Relaxed structures: I4/m Ti4O5(101) on Fm-3m Cu(100)

3 cells of Ti4O5(101) on 12 of Cu(100), with [11-1] along [011]; the film is strained by +0.4% and −1.0% in the plane and +0.1% along its normal. The learned potential PET-MAD placed the film on the substrate, for up to three pairs of terminations. DFT then relaxed up to 6 Å on each side of the interface, with the rest of the substrate held and the rest of the film rigid, and the same atoms of each slab alone.

The interface (84 Cu, 60 O and 48 Ti atoms), relaxed in r2SCAN+rVV10:
192
Lattice="-5.0479 0 0 -2.5239 -15.1436 0 0 0 40.32" pbc="T T F"
Cu -5.048 -12.621 7.337
Cu -2.524 -12.621 7.337
Cu -5.048 -10.097 7.337
Cu -2.524 -10.097 7.337
Cu -5.048 -7.573 7.337
Cu -2.524 -7.573 7.337
Cu -5.048 -5.049 7.337
Cu -2.524 -5.049 7.337
Cu -5.048 -2.525 7.337
Cu -2.524 -2.525 7.337
Cu -2.524 -0.001 7.337
Cu 0 -0.001 7.337
Cu -6.311 -13.883 9.055
Cu -3.787 -13.883 9.055
Cu -6.31 -11.359 9.055
Cu -3.787 -11.359 9.055
Cu -6.31 -8.835 9.055
Cu -3.787 -8.835 9.055
Cu -3.787 -6.311 9.055
Cu -1.263 -6.311 9.055
Cu -3.787 -3.787 9.055
Cu -1.263 -3.787 9.055
Cu -3.787 -1.263 9.055
Cu -1.263 -1.263 9.055
Cu -5.047 -12.619 10.832
Cu -2.523 -12.619 10.832
Cu -5.047 -10.095 10.832
Cu -2.523 -10.095 10.832
Cu -5.047 -7.571 10.832
Cu -2.523 -7.571 10.832
Cu -5.047 -5.047 10.832
Cu -2.523 -5.047 10.832
Cu -5.047 -2.523 10.832
Cu -2.523 -2.523 10.832
Cu -5.047 0.001 10.832
Cu -2.523 0.001 10.832
Cu -6.31 -13.882 12.586
Cu -3.786 -13.882 12.586
Cu -6.31 -11.358 12.586
Cu -3.786 -11.358 12.586
Cu -6.31 -8.834 12.586
Cu -3.786 -8.834 12.586
Cu -3.786 -6.31 12.586
Cu -1.262 -6.31 12.586
Cu -3.786 -3.786 12.586
Cu -1.262 -3.786 12.586
Cu -3.786 -1.262 12.586
Cu -1.262 -1.262 12.586
Cu -5.028 -5.053 14.345
Cu -5.074 -12.614 14.38
Cu -2.537 -12.62 14.378
Cu -5.013 -10.098 14.369
Cu -2.48 -10.11 14.363
Cu -4.971 -7.57 14.384
Cu -2.439 -7.567 14.379
Cu -2.506 -5.071 14.357
Cu -5.11 -2.508 14.374
Cu -2.572 -2.494 14.359
Cu -2.594 -0.005 14.385
Cu -0.069 -0.003 14.373
Cu -3.807 -3.771 16.048
Cu -3.876 -13.877 16.14
Cu -3.772 -11.367 16.146
Cu -3.648 -8.844 16.122
Cu -1.326 -3.785 16.116
Cu -6.389 -13.883 16.164
Cu -6.293 -11.354 16.195
Cu -6.177 -8.828 16.163
Cu -3.638 -6.337 16.197
Cu -1.093 -6.286 16.162
Cu -3.996 -1.26 16.211
Cu -1.458 -1.27 16.21
Cu -4.872 -4.969 17.803
Cu -2.732 -15.039 17.914
Cu -2.578 -12.519 17.932
Cu -4.953 -10.194 17.899
Cu -2.162 -7.468 17.939
Cu -5.086 -12.779 18.028
Cu -2.481 -9.975 17.955
Cu -2.391 -5.018 17.976
Cu -2.966 -2.607 18
Cu -0.432 -2.569 18.026
Cu -2.72 -0.076 17.992
Cu -4.651 -7.804 18.091
Ti -6.241 -11.386 19.855
Ti -5.498 -6.313 19.869
Ti -4.418 -1.319 19.891
O -2.104 -9.602 20.245
O -2.831 -14.668 20.273
Ti -3.758 -12.786 20.273
Ti -3.024 -7.728 20.297
O -1.288 -4.546 20.3
Ti -2.017 -2.675 20.343
O -4.563 -10.96 20.816
O -3.782 -5.897 20.817
O -2.783 -0.824 20.833
Ti -6.084 -14.05 20.933
Ti -4.479 -3.959 20.939
Ti -5.326 -9.039 20.954
O -7.064 -12.266 21.463
O -1.246 -7.235 21.455
O -5.327 -2.148 21.495
Ti -2.953 -10.469 21.821
Ti -2.138 -5.43 21.852
Ti -1.186 -0.36 21.86
O -4.509 -13.577 22.205
O -3.72 -8.54 22.205
O -2.869 -3.486 22.211
O -7.115 -14.734 22.839
O -6.326 -9.703 22.815
O -5.488 -4.646 22.818
Ti -2.843 -12.81 23.196
Ti -2.031 -7.771 23.198
Ti -1.179 -2.716 23.197
O -3.787 -11.009 23.67
O -2.966 -5.964 23.682
O -2.102 -0.906 23.677
Ti -5.522 -14.182 23.987
Ti -4.718 -9.148 23.97
Ti -3.872 -4.089 23.976
O -6.246 -12.357 24.286
O -5.421 -7.322 24.288
O -4.577 -2.269 24.301
Ti -1.945 -10.556 24.571
Ti -1.111 -5.517 24.566
Ti -0.26 -0.463 24.572
O -3.665 -13.711 24.887
O -2.853 -8.673 24.88
O -2.008 -3.625 24.881
Ti -4.616 -11.936 25.41
Ti -3.775 -6.888 25.41
Ti -2.933 -1.84 25.41
O -6.244 -15.024 25.739
O -5.403 -9.976 25.739
O -4.562 -4.928 25.739
O -2.927 -11.062 26.361
O -2.086 -6.014 26.361
O -1.245 -0.966 26.361
Ti -4.552 -14.145 26.686
Ti -3.711 -9.097 26.686
Ti -2.87 -4.049 26.686
O -5.536 -12.404 27.194
O -4.695 -7.356 27.194
O -3.854 -2.308 27.194
Ti -6.311 -10.504 27.54
Ti -5.47 -5.456 27.54
Ti -4.629 -0.408 27.54
O -2.896 -13.757 27.804
O -2.055 -8.709 27.804
O -1.213 -3.662 27.804
Ti -3.712 -11.962 28.082
Ti -2.87 -6.914 28.082
Ti -2.029 -1.866 28.082
O -5.309 -15.115 28.414
O -4.467 -10.067 28.414
O -3.626 -5.019 28.414
Ti -6.275 -13.371 28.829
Ti -5.434 -8.323 28.829
Ti -4.593 -3.275 28.829
O -2.051 -11.397 29.209
O -1.21 -6.349 29.209
O -0.369 -1.302 29.209
O -4.663 -12.563 29.886
O -3.822 -7.515 29.886
O -2.981 -2.467 29.886
Ti -5.423 -10.625 30.196
Ti -4.581 -5.577 30.196
Ti -3.74 -0.529 30.196
O -7.121 -13.796 30.615
O -6.279 -8.748 30.615
O -5.438 -3.7 30.615
Ti -3.03 -11.9 30.932
Ti -2.189 -6.852 30.932
Ti -1.348 -1.804 30.932
O -4.611 -15.129 31.314
O -3.769 -10.081 31.314
O -2.928 -5.033 31.314
Ti -5.473 -13.314 31.89
O -6.33 -11.477 31.897
Ti -4.632 -8.267 31.89
O -5.489 -6.429 31.897
Ti -3.791 -3.219 31.89
O -4.648 -1.381 31.897
Ti -2.851 -14.658 32.159
Ti -2.01 -9.611 32.159
Ti -1.169 -4.563 32.159
O -3.767 -12.834 32.475
O -2.926 -7.786 32.475
O -2.085 -2.738 32.475
O -6.441 -14.061 33.172
O -5.6 -9.013 33.172
O -4.759 -3.965 33.172

The strained slab of I4/m Ti4O5(101) alone (60 O and 48 Ti atoms), relaxed in r2SCAN+rVV10:
108
Lattice="-5.0479 0 0 -2.5239 -15.1436 0 0 0 26.88" pbc="T T F"
O -3.033 -14.647 6.82
Ti -6.338 -11.385 6.85
O -2.192 -9.599 6.82
Ti -5.497 -6.337 6.849
O -1.35 -4.551 6.82
Ti -4.655 -1.289 6.849
Ti -3.796 -12.903 7.264
Ti -2.955 -7.855 7.264
Ti -2.114 -2.808 7.264
O -4.599 -10.961 7.539
O -3.758 -5.913 7.539
O -2.917 -0.865 7.539
Ti -6.321 -14.16 7.906
Ti -5.48 -9.113 7.906
Ti -4.639 -4.065 7.906
O -2.064 -12.259 8.398
O -1.223 -7.212 8.398
O -0.382 -2.164 8.398
Ti -2.98 -10.437 8.576
Ti -2.139 -5.389 8.576
Ti -1.297 -0.341 8.576
O -4.603 -13.592 9.037
O -3.762 -8.544 9.037
O -2.92 -3.497 9.037
O -7.25 -14.736 9.692
O -6.408 -9.688 9.693
O -5.567 -4.64 9.693
Ti -2.949 -12.798 10.065
Ti -2.107 -7.75 10.065
Ti -1.266 -2.702 10.065
O -3.855 -10.998 10.47
O -3.014 -5.95 10.47
O -2.173 -0.903 10.47
Ti -5.591 -14.182 10.814
Ti -4.75 -9.134 10.814
Ti -3.908 -4.086 10.814
O -6.323 -12.357 11.129
O -5.482 -7.309 11.129
O -4.641 -2.262 11.129
Ti -2.033 -10.559 11.422
Ti -1.192 -5.511 11.422
Ti -0.35 -0.463 11.422
O -3.746 -13.698 11.731
O -2.905 -8.65 11.731
O -2.064 -3.602 11.731
Ti -4.693 -11.928 12.241
Ti -3.852 -6.881 12.241
Ti -3.011 -1.833 12.241
O -6.321 -15.016 12.571
O -5.48 -9.968 12.571
O -4.639 -4.92 12.571
O -3.004 -11.054 13.192
O -2.163 -6.006 13.192
O -1.322 -0.959 13.192
Ti -4.63 -14.137 13.517
Ti -3.788 -9.089 13.517
Ti -2.947 -4.042 13.517
O -5.614 -12.397 14.026
O -4.772 -7.349 14.026
O -3.931 -2.301 14.026
Ti -6.389 -10.496 14.372
Ti -5.547 -5.448 14.372
Ti -4.706 -0.401 14.372
O -2.973 -13.75 14.635
O -2.132 -8.702 14.635
O -1.291 -3.654 14.635
Ti -3.789 -11.954 14.914
Ti -2.948 -6.907 14.914
Ti -2.106 -1.859 14.914
O -5.386 -15.107 15.245
O -4.545 -10.059 15.245
O -3.703 -5.012 15.245
Ti -6.353 -13.364 15.661
Ti -5.511 -8.316 15.661
Ti -4.67 -3.268 15.661
O -2.128 -11.39 16.041
O -1.287 -6.342 16.041
O -0.446 -1.294 16.041
O -4.74 -12.555 16.717
O -3.899 -7.507 16.717
O -3.058 -2.459 16.717
Ti -5.5 -10.618 17.027
Ti -4.659 -5.57 17.027
Ti -3.817 -0.522 17.027
O -7.198 -13.788 17.446
O -6.356 -8.74 17.446
O -5.515 -3.692 17.446
Ti -3.107 -11.893 17.763
Ti -2.266 -6.845 17.763
Ti -1.425 -1.797 17.763
O -4.688 -15.121 18.145
O -3.847 -10.073 18.145
O -3.005 -5.026 18.145
Ti -5.55 -13.307 18.722
O -6.407 -11.47 18.728
Ti -4.709 -8.259 18.722
O -5.566 -6.422 18.728
Ti -3.868 -3.211 18.722
O -4.725 -1.374 18.728
Ti -2.928 -14.651 18.99
Ti -2.087 -9.603 18.99
Ti -1.246 -4.555 18.99
O -3.844 -12.826 19.306
O -3.003 -7.779 19.306
O -2.162 -2.731 19.306
O -6.519 -14.053 20.004
O -5.677 -9.005 20.004
O -4.836 -3.958 20.004

The interface (84 Cu, 60 O and 48 Ti atoms), relaxed in r2SCAN+rVV10:
192
Lattice="-5.0479 0 0 -2.5239 -15.1436 0 0 0 38.4" pbc="T T F"
Cu -5.048 -12.621 6.544
Cu -2.524 -12.621 6.544
Cu -5.048 -10.097 6.544
Cu -2.524 -10.097 6.544
Cu -5.048 -7.573 6.544
Cu -2.524 -7.573 6.544
Cu -5.048 -5.049 6.544
Cu -2.524 -5.049 6.544
Cu -5.048 -2.525 6.544
Cu -2.524 -2.525 6.544
Cu -2.524 -0.001 6.544
Cu 0 -0.001 6.544
Cu -6.311 -13.883 8.262
Cu -3.787 -13.883 8.262
Cu -6.31 -11.359 8.262
Cu -3.787 -11.359 8.262
Cu -6.31 -8.835 8.262
Cu -3.787 -8.835 8.262
Cu -3.787 -6.311 8.262
Cu -1.263 -6.311 8.262
Cu -3.787 -3.787 8.262
Cu -1.263 -3.787 8.262
Cu -3.787 -1.263 8.262
Cu -1.263 -1.263 8.262
Cu -5.047 -12.619 10.04
Cu -2.523 -12.619 10.04
Cu -5.047 -10.095 10.04
Cu -2.523 -10.095 10.04
Cu -5.047 -7.571 10.04
Cu -2.523 -7.571 10.04
Cu -5.047 -5.047 10.04
Cu -2.523 -5.047 10.04
Cu -5.047 -2.523 10.04
Cu -2.523 -2.523 10.04
Cu -5.047 0.001 10.04
Cu -2.523 0.001 10.04
Cu -6.31 -13.882 11.794
Cu -3.786 -13.882 11.794
Cu -6.31 -11.358 11.794
Cu -3.786 -11.358 11.794
Cu -6.31 -8.834 11.794
Cu -3.786 -8.834 11.794
Cu -3.786 -6.31 11.794
Cu -1.262 -6.31 11.794
Cu -3.786 -3.786 11.794
Cu -1.262 -3.786 11.794
Cu -3.786 -1.262 11.794
Cu -1.262 -1.262 11.794
Cu -5.082 -12.606 13.534
Cu -2.555 -12.614 13.554
Cu -5.127 -10.085 13.597
Cu -2.608 -10.089 13.6
Cu -5.079 -7.567 13.573
Cu -2.54 -7.576 13.564
Cu -5.017 -5.049 13.605
Cu -2.497 -5.048 13.597
Cu -4.99 -2.529 13.577
Cu -2.459 -2.534 13.564
Cu -5.003 -0.008 13.602
Cu -2.478 -0.005 13.571
Cu -3.801 -13.867 15.324
Cu -6.251 -13.817 15.315
Cu -6.483 -11.352 15.374
Cu -3.969 -11.401 15.358
Cu -6.437 -8.812 15.405
Cu -3.898 -8.808 15.366
Cu -3.753 -6.351 15.37
Cu -1.261 -6.327 15.385
Cu -3.677 -3.756 15.375
Cu -1.187 -3.772 15.396
Cu -3.606 -1.283 15.362
Cu -1.141 -1.296 15.379
Cu -7.381 -15.086 16.898
Cu -4.954 -5.007 17.009
Cu -2.841 -10.157 17.125
Cu -5.252 -10.05 17.08
Cu -4.804 -15.115 17.229
Cu -2.774 -12.666 17.152
Cu -5.298 -12.63 17.225
Cu -5.095 -7.583 17.203
Cu -2.575 -7.637 17.231
Cu -2.501 -5.087 17.186
Cu -2.278 -2.558 17.228
Cu -4.81 -2.512 17.204
O -5.893 -11.684 19.002
O -5.133 -6.581 18.988
O -4.362 -1.537 19.004
Ti -2.639 -14.713 19.277
Ti -1.655 -9.651 19.255
Ti -0.938 -4.584 19.25
O -3.351 -12.844 19.64
O -2.513 -7.802 19.598
O -1.744 -2.752 19.62
Ti -4.203 -10.96 19.698
Ti -3.425 -5.917 19.714
Ti -2.637 -0.883 19.794
O -5.036 -9.217 20.249
O -4.282 -4.192 20.249
O -5.989 -14.283 20.269
Ti -6.641 -12.434 20.591
Ti -5.816 -7.394 20.572
Ti -5.012 -2.362 20.583
O -2.458 -10.51 20.872
O -1.681 -5.479 20.879
O -0.858 -0.441 20.903
Ti -4.317 -13.753 21.236
Ti -3.418 -8.707 21.242
Ti -2.645 -3.665 21.242
O -4.984 -11.783 21.638
O -4.15 -6.763 21.642
O -3.35 -1.712 21.659
O -2.631 -13.001 22.312
O -1.771 -7.948 22.312
O -0.967 -2.903 22.319
Ti -3.35 -11.007 22.61
Ti -2.521 -5.961 22.627
Ti -1.695 -0.911 22.633
O -5.136 -14.272 23.111
O -4.285 -9.226 23.105
O -3.46 -4.183 23.114
Ti -5.988 -12.401 23.402
Ti -5.146 -7.354 23.411
Ti -4.322 -2.305 23.416
O -6.752 -10.59 23.715
O -5.913 -5.54 23.712
O -5.081 -0.49 23.718
Ti -3.306 -13.832 24.035
Ti -2.463 -8.792 24.034
Ti -1.631 -3.747 24.04
O -4.149 -11.918 24.332
O -3.308 -6.87 24.332
O -2.466 -1.823 24.332
Ti -5.131 -10.174 24.84
Ti -4.29 -5.126 24.84
Ti -3.448 -0.078 24.84
O -6.759 -13.261 25.17
O -5.918 -8.213 25.17
O -5.076 -3.165 25.17
O -4.283 -14.347 25.791
O -3.442 -9.299 25.791
O -2.601 -4.251 25.791
Ti -5.067 -12.382 26.116
Ti -4.226 -7.335 26.116
Ti -3.384 -2.287 26.116
O -6.051 -10.642 26.625
O -5.21 -5.594 26.625
O -4.369 -0.546 26.625
Ti -2.62 -13.789 26.971
Ti -1.778 -8.741 26.971
Ti -0.937 -3.693 26.971
O -3.425 -11.993 27.208
O -2.583 -6.946 27.208
O -1.742 -1.898 27.208
Ti -4.209 -10.194 27.511
Ti -3.368 -5.146 27.511
Ti -2.527 -0.099 27.511
O -5.853 -13.363 27.88
O -5.011 -8.315 27.88
O -4.17 -3.267 27.88
Ti -6.801 -11.595 28.233
Ti -5.96 -6.547 28.233
Ti -5.118 -1.499 28.233
O -3.384 -14.688 28.647
O -2.543 -9.64 28.647
O -1.702 -4.593 28.647
O -5.139 -10.802 29.314
O -4.298 -5.754 29.314
O -3.457 -0.706 29.314
Ti -6.787 -13.929 29.73
Ti -5.945 -8.881 29.73
Ti -5.104 -3.833 29.73
O -2.586 -12.039 29.972
O -1.745 -6.991 29.972
O -0.904 -1.943 29.972
Ti -3.445 -10.177 30.464
Ti -2.604 -5.129 30.464
Ti -1.763 -0.081 30.464
O -5.101 -13.418 30.777
O -4.26 -8.37 30.777
O -3.419 -3.323 30.777
Ti -5.829 -11.534 31.1
Ti -4.988 -6.486 31.1
Ti -4.147 -1.438 31.1
O -2.531 -14.833 31.465
Ti -3.31 -12.977 31.509
O -1.69 -9.785 31.465
Ti -2.468 -7.929 31.509
O -0.849 -4.737 31.465
Ti -1.627 -2.881 31.509
O -4.195 -11.195 32.005
O -3.354 -6.147 32.005
O -2.512 -1.099 32.005

The strained slab of I4/m Ti4O5(101) alone (60 O and 48 Ti atoms), relaxed in r2SCAN+rVV10:
108
Lattice="-5.0479 0 0 -2.5239 -15.1436 0 0 0 26.88" pbc="T T F"
O -6.014 -11.444 6.878
O -5.172 -6.395 6.877
O -4.331 -1.348 6.879
Ti -2.638 -14.693 7.377
O -3.458 -12.874 7.414
Ti -1.796 -9.645 7.377
O -2.617 -7.826 7.414
Ti -0.955 -4.596 7.378
O -1.777 -2.778 7.414
Ti -4.355 -11.156 7.795
Ti -3.514 -6.109 7.795
Ti -2.671 -1.06 7.796
O -5.931 -14.289 8.154
O -5.088 -9.241 8.154
O -4.247 -4.192 8.154
Ti -6.728 -12.43 8.444
Ti -5.886 -7.382 8.444
Ti -5.048 -2.335 8.444
O -2.562 -10.497 8.923
O -1.721 -5.449 8.922
O -0.879 -0.401 8.924
Ti -4.325 -13.68 9.178
Ti -3.483 -8.632 9.179
Ti -2.642 -3.585 9.18
O -5.057 -11.777 9.634
O -4.215 -6.729 9.634
O -3.375 -1.682 9.633
O -2.647 -12.97 10.228
O -1.805 -7.922 10.228
O -0.964 -2.875 10.229
Ti -3.388 -11.005 10.633
Ti -2.547 -5.957 10.633
Ti -1.706 -0.909 10.633
O -5.167 -14.276 11.049
O -4.326 -9.228 11.049
O -3.485 -4.18 11.049
Ti -6.039 -12.403 11.379
Ti -5.197 -7.355 11.38
Ti -4.356 -2.306 11.38
O -6.78 -10.571 11.688
O -5.938 -5.523 11.688
O -5.097 -0.475 11.688
Ti -3.345 -13.816 11.972
Ti -2.505 -8.768 11.971
Ti -1.664 -3.721 11.971
O -4.179 -11.913 12.29
O -3.338 -6.865 12.29
O -2.496 -1.817 12.29
Ti -5.161 -10.168 12.798
Ti -4.319 -5.121 12.798
Ti -3.478 -0.073 12.798
O -6.789 -13.256 13.127
O -5.947 -8.208 13.127
O -5.106 -3.16 13.127
O -4.313 -14.342 13.748
O -3.472 -9.294 13.748
O -2.63 -4.246 13.748
Ti -5.097 -12.377 14.074
Ti -4.255 -7.329 14.074
Ti -3.414 -2.281 14.074
O -6.081 -10.637 14.582
O -5.239 -5.589 14.582
O -4.398 -0.541 14.582
Ti -2.649 -13.784 14.928
Ti -1.808 -8.736 14.928
Ti -0.967 -3.688 14.928
O -3.454 -11.988 15.165
O -2.613 -6.94 15.165
O -1.772 -1.892 15.165
Ti -4.239 -10.189 15.468
Ti -3.398 -5.141 15.468
Ti -2.556 -0.093 15.468
O -5.882 -13.358 15.837
O -5.041 -8.31 15.837
O -4.2 -3.262 15.837
Ti -6.831 -11.59 16.19
Ti -5.989 -6.542 16.19
Ti -5.148 -1.494 16.19
O -3.414 -14.683 16.604
O -2.573 -9.635 16.604
O -1.731 -4.587 16.604
O -5.169 -10.797 17.271
O -4.328 -5.749 17.271
O -3.486 -0.701 17.271
Ti -6.816 -13.924 17.688
Ti -5.975 -8.876 17.688
Ti -5.134 -3.828 17.688
O -2.616 -12.034 17.929
O -1.775 -6.986 17.929
O -0.933 -1.938 17.929
Ti -3.475 -10.171 18.421
Ti -2.634 -5.124 18.421
Ti -1.792 -0.076 18.421
O -5.131 -13.413 18.734
O -4.29 -8.365 18.734
O -3.448 -3.317 18.734
Ti -5.859 -11.528 19.057
Ti -5.018 -6.481 19.057
Ti -4.176 -1.433 19.057
O -2.561 -14.828 19.422
O -1.72 -9.78 19.422
O -0.878 -4.732 19.422
Ti -3.339 -12.972 19.467
Ti -2.498 -7.924 19.467
Ti -1.657 -2.876 19.467
O -4.225 -11.19 19.962
O -3.383 -6.142 19.962
O -2.542 -1.094 19.962
